Relaxed structures: I4/mmm TiAl3(112) on I-42d SiO2(100)

4 cells of TiAl3(112) on 3 of SiO2(100), with [1-31] along [001]; the film is strained by +2.3% and −4.2% in the plane and −0.1% along its normal. The learned potential PET-MAD placed the film on the substrate, for up to three pairs of terminations. DFT then relaxed up to 6 Å on each side of the interface, with the rest of the substrate held and the rest of the film rigid, and the same atoms of each slab alone.

The interface (72 Al, 96 O, 48 Si and 24 Ti atoms), relaxed in r2SCAN+rVV10:
240
Lattice="0 7.2981 0 -14.6569 0 0 0 0 46.08" pbc="T T F"
O -10.569 0.757 6.906
O -5.684 0.757 6.906
O -0.798 0.757 6.906
O -13.589 2.741 7.581
O -8.704 2.741 7.581
O -3.818 2.741 7.581
Si -9.939 1.635 7.965
Si -5.054 1.635 7.965
Si -0.168 1.635 7.965
Si -12.487 3.279 8.544
Si -7.601 3.279 8.544
Si -2.716 3.279 8.544
O -11.031 2.753 8.694
O -6.146 2.753 8.694
O -1.26 2.753 8.694
O -14.115 1.015 9.342
O -9.229 1.015 9.342
O -4.343 1.015 9.342
O -12.794 4.591 9.364
O -7.909 4.591 9.364
O -3.023 4.591 9.364
O -10.913 6.358 10.021
O -6.028 6.358 10.021
O -1.142 6.358 10.021
Si -14.616 0.046 10.528
Si -9.73 0.046 10.528
Si -4.845 0.046 10.528
Si -12.168 5.525 10.573
Si -7.282 5.525 10.573
Si -2.396 5.525 10.573
O -13.365 6.47 11.064
O -8.48 6.47 11.064
O -3.594 6.47 11.064
O -10.299 0.913 11.769
O -5.414 0.913 11.769
O -0.528 0.913 11.769
O -11.689 4.554 11.762
O -6.803 4.554 11.762
O -1.917 4.554 11.762
O -13.435 2.737 12.468
O -8.55 2.737 12.468
O -3.664 2.737 12.468
Si -9.771 1.825 12.995
Si -4.886 1.825 12.995
Si 0 1.825 12.995
Si -12.214 3.649 12.995
Si -7.329 3.649 12.995
Si -2.443 3.649 12.995
O -10.993 2.737 13.522
O -6.107 2.737 13.522
O -1.221 2.737 13.522
O -14.13 0.912 14.216
O -9.244 0.912 14.216
O -4.359 0.912 14.216
O -12.741 4.561 14.216
O -7.856 4.561 14.216
O -2.97 4.561 14.216
O -10.993 6.386 14.91
O -6.107 6.386 14.91
O -1.221 6.386 14.91
Si -9.771 0 15.438
Si -4.886 0 15.438
Si 0 0 15.438
Si -12.214 5.474 15.438
Si -7.329 5.474 15.438
Si -2.443 5.474 15.438
O -13.435 6.386 15.965
O -8.55 6.386 15.965
O -3.664 6.386 15.965
O -10.299 0.912 16.659
O -5.413 0.912 16.659
O -0.527 0.912 16.659
O -11.687 4.561 16.659
O -6.801 4.561 16.659
O -1.916 4.561 16.659
O -13.435 2.737 17.353
O -8.55 2.737 17.353
O -3.664 2.737 17.353
Si -9.771 1.825 17.88
Si -4.886 1.825 17.88
Si 0 1.825 17.88
Si -12.214 3.649 17.88
Si -7.329 3.649 17.88
Si -2.443 3.649 17.88
O -10.993 2.737 18.408
O -6.107 2.737 18.408
O -1.221 2.737 18.408
O -14.13 0.912 19.102
O -9.244 0.912 19.102
O -4.359 0.912 19.102
O -12.741 4.561 19.102
O -7.856 4.561 19.102
O -2.97 4.561 19.102
O -10.993 6.386 19.796
O -6.107 6.386 19.796
O -1.221 6.386 19.796
Si -9.771 0 20.323
Si -4.886 0 20.323
Si 0 0 20.323
Si -12.214 5.474 20.323
Si -7.329 5.474 20.323
Si -2.443 5.474 20.323
O -8.543 6.389 20.848
O -3.661 6.387 20.849
O -13.438 6.374 20.856
O -11.634 4.508 21.485
O -6.807 4.531 21.515
O -1.928 4.531 21.515
O -10.313 0.833 21.593
O -5.402 0.891 21.567
O -0.484 0.915 21.575
O -8.598 2.687 22.148
O -3.721 2.741 22.31
O -13.455 2.795 22.262
Si -12.157 3.626 22.73
Si -7.391 3.6 22.685
Si -9.75 1.75 22.794
Si -4.943 1.809 22.815
Si -0.02 1.875 22.799
Si -2.491 3.675 22.757
O -10.985 2.664 23.301
O -6.191 2.717 23.269
O -1.271 2.778 23.291
O -7.94 4.51 23.908
O -12.564 4.649 23.905
O -3.011 4.697 23.907
O -9.111 0.899 24.02
O -4.524 0.97 24.114
O -14.167 1.101 24.108
O -5.875 6.094 24.518
O -1.143 6.494 24.517
O -10.654 6.324 24.819
Si -2.413 5.656 25.042
Si -7.104 5.223 25.081
Si -12.02 5.526 25.124
Si -14.641 0.096 25.315
Si -5.101 0.037 25.35
Si -9.486 0.057 25.388
O -13.213 6.54 25.532
O -3.567 6.615 25.719
O -8.181 6.272 25.808
O -6.618 4.13 26.207
O -1.966 4.769 26.33
O -11.751 4.531 26.408
Al -7.513 2.99 27.526
Al -9.357 1.251 27.577
Ti -6.545 0.262 27.687
Al -4.595 1.928 27.715
Al -5.604 4.771 27.731
Al -0.85 5.459 27.707
Al -3.85 6.591 27.744
Ti -13.884 0.156 27.776
Al -12.003 1.921 27.848
Al -14.643 2.808 27.813
Ti -2.855 3.845 27.832
Ti -10.359 3.972 27.771
Al -1.92 1.149 27.855
Al -12.966 4.767 27.904
Al -8.361 5.651 27.854
Al -11.184 6.707 28.099
Al -4.861 0.346 30.023
Al -7.584 1.263 30.009
Ti -5.771 3.077 29.954
Al -1.131 3.945 30.034
Al -8.498 3.984 30.035
Al -6.677 5.82 29.999
Ti -2.078 6.679 29.953
Ti -9.42 6.755 30.037
Al -0.255 1.239 30.088
Al -10.336 2.175 30.052
Al -3.015 2.16 30.1
Ti -13.057 3.075 30.107
Al -11.227 4.9 30.124
Al -3.923 4.874 30.09
Al -14.008 5.823 30.12
Al -12.212 0.392 30.195
Al -10.461 0.456 32.343
Al -3.133 0.456 32.343
Al -13.212 1.368 32.346
Al -5.884 1.368 32.346
Ti -8.632 2.28 32.345
Ti -1.304 2.28 32.345
Al -11.385 3.19 32.347
Al -4.056 3.19 32.347
Al -14.126 4.105 32.343
Al -6.797 4.105 32.343
Al -9.548 5.017 32.346
Al -2.22 5.017 32.346
Ti -12.296 5.929 32.345
Ti -4.968 5.929 32.345
Al -7.721 6.839 32.347
Al -0.392 6.839 32.347
Al -8.76 0.584 34.626
Al -1.432 0.584 34.626
Ti -11.508 1.496 34.625
Ti -4.18 1.496 34.625
Al -14.261 2.405 34.627
Al -6.933 2.405 34.627
Al -9.673 3.32 34.623
Al -2.345 3.32 34.623
Al -12.424 4.233 34.626
Al -5.096 4.233 34.626
Ti -7.844 5.145 34.625
Ti -0.516 5.145 34.625
Al -10.597 6.054 34.627
Al -3.268 6.054 34.627
Al -13.338 6.969 34.623
Al -6.009 6.969 34.623
Ti -14.392 0.714 36.946
Ti -7.064 0.714 36.946
Al -9.809 1.614 36.903
Al -2.481 1.614 36.903
Al -12.525 2.504 36.864
Al -5.197 2.504 36.864
Al -7.967 3.442 36.901
Al -0.638 3.442 36.901
Ti -10.728 4.363 36.946
Ti -3.4 4.363 36.946
Al -13.473 5.263 36.903
Al -6.145 5.263 36.903
Al -8.861 6.153 36.864
Al -1.533 6.153 36.864
Al -11.631 7.091 36.901
Al -4.303 7.091 36.901
Ti -13.553 3.519 39.099
Ti -6.224 3.519 39.099
Ti -9.888 7.168 39.099
Ti -2.56 7.168 39.099
Al -12.662 0.852 39.187
Al -5.333 0.852 39.187
Al -8.223 1.86 39.22
Al -0.895 1.86 39.22
Al -10.872 2.644 39.19
Al -3.544 2.644 39.19
Al -8.998 4.501 39.187
Al -1.669 4.501 39.187
Al -11.888 5.509 39.22
Al -4.559 5.509 39.22
Al -14.536 6.293 39.19
Al -7.208 6.293 39.19

The strained slab of I4/mmm TiAl3(112) alone (72 Al and 24 Ti atoms), relaxed in r2SCAN+rVV10:
96
Lattice="0 7.2981 0 -14.6569 0 0 0 0 25.6" pbc="T T F"
Al -11.932 1.969 6.968
Al -4.602 1.967 6.969
Al -8.266 5.616 6.97
Al -0.939 5.617 6.969
Al -9.258 1.159 7.082
Al -1.929 1.159 7.082
Al -7.491 2.956 7.087
Al -0.162 2.956 7.087
Al -12.921 4.808 7.081
Al -5.593 4.808 7.082
Al -11.156 6.606 7.088
Al -3.826 6.605 7.087
Ti -13.908 0.282 7.198
Ti -6.579 0.281 7.198
Ti -10.244 3.931 7.198
Ti -2.915 3.93 7.198
Ti -13.07 3.081 9.319
Ti -5.741 3.081 9.319
Ti -9.405 6.73 9.319
Ti -2.077 6.73 9.319
Al -12.169 0.359 9.375
Al -4.84 0.359 9.374
Al -7.606 1.291 9.415
Al -0.278 1.291 9.415
Al -10.334 2.19 9.368
Al -3.005 2.19 9.368
Al -8.504 4.008 9.374
Al -1.176 4.008 9.374
Al -11.271 4.941 9.415
Al -3.942 4.94 9.416
Al -13.998 5.839 9.368
Al -6.67 5.839 9.368
Al -10.447 0.473 11.658
Al -3.118 0.473 11.658
Al -13.198 1.386 11.661
Al -5.869 1.386 11.661
Ti -8.618 2.298 11.66
Ti -1.289 2.298 11.66
Al -11.37 3.207 11.662
Al -4.042 3.207 11.662
Al -14.111 4.122 11.658
Al -6.782 4.122 11.658
Al -9.534 5.035 11.661
Al -2.205 5.035 11.661
Ti -12.282 5.947 11.66
Ti -4.953 5.947 11.66
Al -7.706 6.856 11.662
Al -0.378 6.856 11.662
Al -8.745 0.601 13.941
Al -1.417 0.601 13.941
Ti -11.494 1.513 13.94
Ti -4.165 1.513 13.94
Al -14.247 2.422 13.942
Al -6.918 2.422 13.942
Al -9.659 3.337 13.938
Al -2.33 3.337 13.938
Al -12.41 4.25 13.941
Al -5.081 4.25 13.941
Ti -7.83 5.162 13.94
Ti -0.501 5.162 13.94
Al -10.582 6.071 13.942
Al -3.254 6.071 13.942
Al -13.323 6.987 13.938
Al -5.995 6.987 13.938
Al -9.795 1.631 16.218
Al -2.466 1.631 16.218
Al -12.511 2.522 16.179
Al -5.182 2.522 16.179
Al -7.952 3.46 16.216
Al -0.624 3.46 16.216
Al -13.459 5.28 16.218
Al -6.13 5.28 16.218
Al -8.847 6.171 16.179
Al -1.518 6.171 16.179
Al -11.617 7.109 16.216
Al -4.288 7.109 16.216
Ti -14.378 0.731 16.261
Ti -7.049 0.731 16.261
Ti -10.714 4.38 16.261
Ti -3.385 4.38 16.261
Ti -13.538 3.537 18.414
Ti -6.21 3.537 18.414
Ti -9.874 7.186 18.414
Ti -2.545 7.186 18.414
Al -12.647 0.87 18.502
Al -5.319 0.87 18.502
Al -8.209 1.877 18.535
Al -0.88 1.877 18.535
Al -10.858 2.661 18.505
Al -3.529 2.661 18.505
Al -8.983 4.519 18.502
Al -1.655 4.519 18.502
Al -11.873 5.526 18.535
Al -4.545 5.526 18.535
Al -14.522 6.31 18.505
Al -7.193 6.31 18.505
